Relaxed structures from a DFT study of SiH3(NMe2) adsorbed on bare Ni(111)

They can include metastable forms and reference structures, such as a clean host or a free molecule. Learned potentials proposed many of the starting structures, and made any amorphous part.

A slab (C2H9NNi64Si, net moment 49 μB), relaxed in r2SCAN+rVV10 with the first 32 atoms held:
77
Lattice="9.8011 0 0 -4.9006 8.488 0 0 0 27" pbc="T T F"
Ni 0 1.415 5
Ni 2.45 1.415 5
Ni 4.901 1.415 5
Ni 7.351 1.415 5
Ni -1.225 3.537 5
Ni 1.225 3.537 5
Ni 3.675 3.537 5
Ni 6.126 3.537 5
Ni -2.45 5.659 5
Ni 0 5.659 5
Ni 2.45 5.659 5
Ni 4.901 5.659 5
Ni -3.675 7.781 5
Ni -1.225 7.781 5
Ni 1.225 7.781 5
Ni 3.675 7.781 5
Ni 1.225 0.707 7.001
Ni 3.675 0.707 7.001
Ni 6.126 0.707 7.001
Ni 8.576 0.707 7.001
Ni 0 2.829 7.001
Ni 2.45 2.829 7.001
Ni 4.901 2.829 7.001
Ni 7.351 2.829 7.001
Ni -1.225 4.951 7.001
Ni 1.225 4.951 7.001
Ni 3.675 4.951 7.001
Ni 6.126 4.951 7.001
Ni -2.45 7.073 7.001
Ni 0 7.073 7.001
Ni 2.45 7.073 7.001
Ni 4.901 7.073 7.001
Ni -1.219 2.117 8.988
Ni 1.239 2.116 8.983
Ni 3.69 2.135 9.013
Ni 6.135 2.122 8.992
Ni 0.013 4.237 8.981
Ni 2.483 4.239 9.022
Ni 4.911 4.234 9.036
Ni 7.352 4.237 9
Ni 6.129 6.346 8.992
Ni -1.226 6.351 8.985
Ni 1.243 6.352 8.984
Ni 3.689 6.357 8.977
Ni -2.444 8.479 8.984
Ni 0.01 8.482 8.985
Ni 2.462 8.479 8.983
Ni 4.908 8.473 8.989
Ni 4.918 1.357 10.946
Ni 0.022 1.404 10.971
Ni 2.452 1.382 10.96
Ni 7.39 1.379 10.966
Ni -1.167 3.522 10.97
Ni 1.229 3.522 10.964
Ni 6.213 3.477 11.05
Ni 0.014 5.645 10.963
Ni -2.425 5.659 10.976
Ni 2.444 5.674 10.975
Ni 4.909 5.687 11.045
Ni -3.643 7.787 10.972
Ni -1.21 7.758 10.966
Ni 1.225 7.769 10.965
Ni 3.682 7.794 10.983
Ni 3.652 3.482 11.151
H 3.746 6.401 11.93
H 6.39 3.19 12.593
Si 5.323 4.473 12.812
N 3.835 3.523 13.218
H 4.813 1.647 13.372
H 2.631 5.245 13.501
H 3.101 1.645 13.831
C 4.031 2.221 13.875
H 1.841 3.708 13.877
C 2.785 4.258 13.941
H 5.845 5.023 14.1
H 4.316 2.357 14.926
H 3.058 4.377 14.997

A slab (C2H9NNi64Si, net moment 48.7 μB), relaxed in r2SCAN+rVV10 with the first 32 atoms held:
77
Lattice="9.8011 0 0 -4.9006 8.488 0 0 0 27" pbc="T T F"
Ni 0 1.415 5
Ni 2.45 1.415 5
Ni 4.901 1.415 5
Ni 7.351 1.415 5
Ni -1.225 3.537 5
Ni 1.225 3.537 5
Ni 3.675 3.537 5
Ni 6.126 3.537 5
Ni -2.45 5.659 5
Ni 0 5.659 5
Ni 2.45 5.659 5
Ni 4.901 5.659 5
Ni -3.675 7.781 5
Ni -1.225 7.781 5
Ni 1.225 7.781 5
Ni 3.675 7.781 5
Ni 1.225 0.707 7.001
Ni 3.675 0.707 7.001
Ni 6.126 0.707 7.001
Ni 8.576 0.707 7.001
Ni 0 2.829 7.001
Ni 2.45 2.829 7.001
Ni 4.901 2.829 7.001
Ni 7.351 2.829 7.001
Ni -1.225 4.951 7.001
Ni 1.225 4.951 7.001
Ni 3.675 4.951 7.001
Ni 6.126 4.951 7.001
Ni -2.45 7.073 7.001
Ni 0 7.073 7.001
Ni 2.45 7.073 7.001
Ni 4.901 7.073 7.001
Ni 0.011 0.004 8.994
Ni 2.462 0.002 8.987
Ni -1.206 2.12 8.99
Ni 1.24 2.12 8.979
Ni 3.681 2.126 9.001
Ni 6.135 2.121 8.992
Ni -2.432 4.232 8.996
Ni 0.014 4.237 8.981
Ni 2.458 4.236 9.025
Ni 4.905 4.235 8.994
Ni 1.242 6.349 9.003
Ni -3.67 6.356 8.99
Ni -1.207 6.355 8.989
Ni 3.682 6.352 8.997
Ni 0.014 8.482 8.986
Ni 2.466 8.479 8.99
Ni 0.014 1.383 10.996
Ni 2.477 1.371 10.967
Ni 4.939 1.376 10.976
Ni 7.363 1.4 10.975
Ni -1.228 3.53 10.995
Ni 1.207 3.502 11.018
Ni 6.174 3.521 10.977
Ni -2.425 5.656 10.971
Ni -0.007 5.668 10.968
Ni 4.962 5.67 10.957
Ni -3.645 7.77 10.97
Ni -1.205 7.769 10.976
Ni 1.231 7.797 10.975
Ni 3.708 7.795 10.972
Ni 3.768 3.477 11.055
Ni 2.464 5.732 11.06
H 0.009 2.824 11.936
H 4.109 3.553 12.557
Si 2.481 4.226 12.64
H 2.665 5.951 12.586
N 2.221 4.05 14.306
H 3.152 2.169 14.37
H 1.158 5.852 14.474
C 2.475 2.781 14.968
C 1.316 4.927 15.03
H 1.545 2.217 15.116
H 0.341 4.45 15.185
H 2.935 2.953 15.946
H 1.738 5.178 16.008

A slab (C2H9NNi64Si, net moment 49 μB), relaxed in r2SCAN+rVV10 with the first 32 atoms held:
77
Lattice="9.8011 0 0 -4.9006 8.488 0 0 0 27" pbc="T T F"
Ni 0 1.42 5
Ni 2.45 1.42 5
Ni 4.9 1.42 5
Ni 7.35 1.42 5
Ni -1.23 3.54 5
Ni 1.23 3.54 5
Ni 3.68 3.54 5
Ni 6.13 3.54 5
Ni -2.45 5.66 5
Ni 0 5.66 5
Ni 2.45 5.66 5
Ni 4.9 5.66 5
Ni -3.68 7.78 5
Ni -1.23 7.78 5
Ni 1.23 7.78 5
Ni 3.68 7.78 5
Ni 1.23 0.71 7
Ni 3.68 0.71 7
Ni 6.13 0.71 7
Ni 8.58 0.71 7
Ni 0 2.83 7
Ni 2.45 2.83 7
Ni 4.9 2.83 7
Ni 7.35 2.83 7
Ni -1.23 4.95 7
Ni 1.23 4.95 7
Ni 3.68 4.95 7
Ni 6.13 4.95 7
Ni -2.45 7.07 7
Ni 0 7.07 7
Ni 2.45 7.07 7
Ni 4.9 7.07 7
Ni 0.015 0.009 8.982
Ni -1.205 2.13 8.992
Ni 1.232 2.125 9
Ni 3.683 2.119 8.988
Ni 6.144 2.123 8.989
Ni -2.434 4.237 8.979
Ni 0.015 4.241 9.035
Ni 2.456 4.236 8.992
Ni 4.916 4.239 8.983
Ni -1.203 6.34 9.021
Ni 1.222 6.347 9.012
Ni -3.653 6.358 8.983
Ni 3.687 6.361 8.984
Ni -2.436 8.48 8.979
Ni 0.014 8.479 8.98
Ni 2.463 8.487 8.981
Ni 2.51 5.673 10.945
Ni 0.014 1.393 10.974
Ni 2.493 1.372 10.969
Ni 4.922 1.401 10.97
Ni 7.363 1.384 10.971
Ni -1.244 3.517 11.046
Ni 3.727 3.52 10.965
Ni 6.119 3.524 10.983
Ni -2.466 5.657 10.975
Ni 4.912 5.665 10.965
Ni -3.655 7.777 10.961
Ni -1.209 7.786 10.961
Ni 1.256 7.798 10.958
Ni 3.704 7.78 10.964
Ni 1.321 3.491 11.05
Ni 0.037 5.708 11.148
H 7.356 4.167 11.93
H 1.657 3.488 12.595
Si 0.014 3.774 12.813
N 0.1 5.539 13.214
H 2.215 5.624 13.363
H -1.992 5.728 13.504
H 1.366 7.115 13.812
C 1.328 6.022 13.865
C -1.058 6.089 13.938
H -1.051 7.181 13.866
H -0.205 3.051 14.103
H 1.355 5.715 14.919
H -1.021 5.801 14.996

A slab (C2H9NNi64Si, net moment 48.9 μB), relaxed in r2SCAN+rVV10 with the first 32 atoms held:
77
Lattice="9.8011 0 0 -4.9006 8.488 0 0 0 27" pbc="T T F"
Ni 0 1.415 5
Ni 2.45 1.415 5
Ni 4.901 1.415 5
Ni 7.351 1.415 5
Ni -1.225 3.537 5
Ni 1.225 3.537 5
Ni 3.675 3.537 5
Ni 6.126 3.537 5
Ni -2.45 5.659 5
Ni 0 5.659 5
Ni 2.45 5.659 5
Ni 4.901 5.659 5
Ni -3.675 7.781 5
Ni -1.225 7.781 5
Ni 1.225 7.781 5
Ni 3.675 7.781 5
Ni 1.225 0.707 7.001
Ni 3.675 0.707 7.001
Ni 6.126 0.707 7.001
Ni 8.576 0.707 7.001
Ni 0 2.829 7.001
Ni 2.45 2.829 7.001
Ni 4.901 2.829 7.001
Ni 7.351 2.829 7.001
Ni -1.225 4.951 7.001
Ni 1.225 4.951 7.001
Ni 3.675 4.951 7.001
Ni 6.126 4.951 7.001
Ni -2.45 7.073 7.001
Ni 0 7.073 7.001
Ni 2.45 7.073 7.001
Ni 4.901 7.073 7.001
Ni 0.011 0.008 8.986
Ni -1.206 2.124 8.999
Ni 1.233 2.129 8.993
Ni 3.682 2.123 8.989
Ni 6.141 2.119 8.988
Ni -2.432 4.236 8.991
Ni 0.01 4.241 9.036
Ni 2.458 4.237 8.979
Ni 4.91 4.237 8.983
Ni -1.198 6.348 9.012
Ni 1.228 6.339 9.02
Ni -3.661 6.36 8.986
Ni 3.678 6.357 8.983
Ni -2.438 8.486 8.984
Ni 0.012 8.478 8.982
Ni 2.461 8.48 8.98
Ni -2.467 5.672 10.948
Ni 0.032 1.391 10.975
Ni 2.482 1.38 10.972
Ni 4.92 1.399 10.97
Ni 7.35 1.373 10.968
Ni -1.278 3.495 11.045
Ni 1.288 3.512 11.048
Ni 3.728 3.516 10.987
Ni 6.117 3.522 10.965
Ni 2.505 5.653 10.974
Ni 4.932 5.663 10.965
Ni -3.661 7.778 10.965
Ni -1.212 7.794 10.964
Ni 1.253 7.785 10.961
Ni 3.697 7.775 10.961
Ni 0.006 5.707 11.149
H 2.494 4.163 11.927
H -1.627 3.505 12.585
Si 0.023 3.765 12.81
N -0.043 5.529 13.219
H -2.155 5.636 13.388
H 2.054 5.701 13.492
H -1.286 7.114 13.836
C -1.26 6.021 13.884
C 1.126 6.06 13.94
H 1.123 7.153 13.887
H 0.23 3.036 14.099
H -1.279 5.709 14.936
H 1.097 5.755 14.994

A slab (C2H9NNi64Si, net moment 38.7 μB), relaxed in rev-vdW-DF2 with the first 32 atoms held:
77
Lattice="9.8913 0 0 -4.9457 8.5661 0 0 0 27.2484" pbc="T T F"
Ni 0 1.428 5.046
Ni 2.472 1.428 5.046
Ni 4.946 1.428 5.046
Ni 7.419 1.428 5.046
Ni -1.236 3.57 5.046
Ni 1.236 3.57 5.046
Ni 3.709 3.57 5.046
Ni 6.182 3.57 5.046
Ni -2.473 5.711 5.046
Ni 0 5.711 5.046
Ni 2.473 5.711 5.046
Ni 4.946 5.711 5.046
Ni -3.709 7.853 5.046
Ni -1.236 7.853 5.046
Ni 1.236 7.853 5.046
Ni 3.709 7.853 5.046
Ni 1.236 0.714 7.065
Ni 3.709 0.714 7.065
Ni 6.182 0.714 7.065
Ni 8.655 0.714 7.065
Ni 0 2.855 7.065
Ni 2.472 2.855 7.065
Ni 4.946 2.855 7.065
Ni 7.419 2.855 7.065
Ni -1.236 4.997 7.065
Ni 1.236 4.997 7.065
Ni 3.709 4.997 7.065
Ni 6.182 4.997 7.065
Ni -2.473 7.138 7.065
Ni 0 7.138 7.065
Ni 2.473 7.138 7.065
Ni 4.946 7.138 7.065
Ni -1.231 2.137 9.074
Ni 1.245 2.139 9.069
Ni 6.189 2.145 9.076
Ni 3.717 2.159 9.1
Ni 0.01 4.28 9.069
Ni 2.502 4.276 9.109
Ni 4.951 4.272 9.126
Ni 7.418 4.276 9.084
Ni -1.238 6.414 9.072
Ni 1.246 6.415 9.068
Ni 3.719 6.418 9.065
Ni 6.181 6.412 9.08
Ni -4.941 8.557 9.076
Ni -2.468 8.56 9.071
Ni 0.004 8.562 9.063
Ni 2.478 8.563 9.075
Ni 4.954 1.38 11.039
Ni 0.015 1.419 11.072
Ni 2.467 1.404 11.059
Ni 7.447 1.399 11.07
Ni 6.264 3.515 11.146
Ni -1.185 3.561 11.069
Ni 1.232 3.562 11.06
Ni -2.459 5.719 11.077
Ni 0.004 5.706 11.066
Ni 2.457 5.73 11.078
Ni 4.949 5.747 11.146
Ni -1.231 7.836 11.067
Ni 1.225 7.848 11.065
Ni -3.684 7.863 11.072
Ni 3.712 7.874 11.091
Ni 3.67 3.517 11.265
H 3.737 6.469 12.02
H 6.46 3.21 12.687
Si 5.377 4.51 12.912
N 3.877 3.558 13.329
H 4.855 1.668 13.479
H 2.677 5.296 13.62
H 3.141 1.679 13.979
C 4.08 2.254 13.996
H 1.887 3.753 14.034
C 2.839 4.306 14.07
H 5.89 5.077 14.206
H 4.39 2.406 15.048
H 3.142 4.434 15.126

A slab (C2H9NNi64Si, net moment 39 μB), relaxed in vdW-DF2 with the first 32 atoms held:
77
Lattice="10.2343 0 0 -5.1172 8.8632 0 0 0 28.1934" pbc="T T F"
Ni 0 1.478 5.221
Ni 2.558 1.478 5.221
Ni 5.118 1.478 5.221
Ni 7.676 1.478 5.221
Ni -1.279 3.693 5.221
Ni 1.279 3.693 5.221
Ni 3.837 3.693 5.221
Ni 6.397 3.693 5.221
Ni -2.558 5.909 5.221
Ni 0 5.909 5.221
Ni 2.558 5.909 5.221
Ni 5.118 5.909 5.221
Ni -3.837 8.125 5.221
Ni -1.279 8.125 5.221
Ni 1.279 8.125 5.221
Ni 3.837 8.125 5.221
Ni 1.279 0.738 7.31
Ni 3.837 0.738 7.31
Ni 6.397 0.738 7.31
Ni 8.955 0.738 7.31
Ni 0 2.954 7.31
Ni 2.558 2.954 7.31
Ni 5.118 2.954 7.31
Ni 7.676 2.954 7.31
Ni -1.279 5.17 7.31
Ni 1.279 5.17 7.31
Ni 3.837 5.17 7.31
Ni 6.397 5.17 7.31
Ni -2.558 7.386 7.31
Ni 0 7.386 7.31
Ni 2.558 7.386 7.31
Ni 5.118 7.386 7.31
Ni -1.277 2.213 9.382
Ni 1.286 2.214 9.379
Ni 3.843 2.241 9.421
Ni 6.4 2.23 9.402
Ni 0.007 4.431 9.376
Ni 2.589 4.424 9.429
Ni 7.666 4.423 9.407
Ni -1.285 6.638 9.379
Ni 1.289 6.638 9.375
Ni 3.851 6.638 9.382
Ni 6.385 6.631 9.398
Ni -2.557 8.857 9.38
Ni 0.002 8.862 9.369
Ni 2.564 8.859 9.384
Ni 5.118 8.854 9.387
Ni 5.121 4.423 9.461
Ni 2.542 1.449 11.439
Ni 5.12 1.423 11.409
Ni 7.704 1.447 11.439
Ni -1.226 3.686 11.443
Ni 1.263 3.688 11.438
Ni -2.541 5.931 11.444
Ni 0.001 5.906 11.443
Ni -3.815 8.14 11.45
Ni -1.278 8.112 11.447
Ni 1.258 8.127 11.44
Ni 0.007 1.47 11.452
Ni 2.53 5.935 11.454
Ni 3.84 8.149 11.478
Ni 6.481 3.645 11.575
Ni 5.122 5.935 11.59
Ni 3.771 3.625 11.689
H 3.828 6.703 12.373
H 6.593 3.46 13.224
Si 5.549 4.687 13.412
N 4.045 3.736 13.853
H 5.005 1.833 14.042
H 2.84 5.482 14.138
H 3.31 1.866 14.554
C 4.248 2.426 14.553
H 2.055 3.958 14.577
C 2.998 4.508 14.597
H 6.054 5.317 14.668
H 4.565 2.593 15.591
H 3.305 4.652 15.642
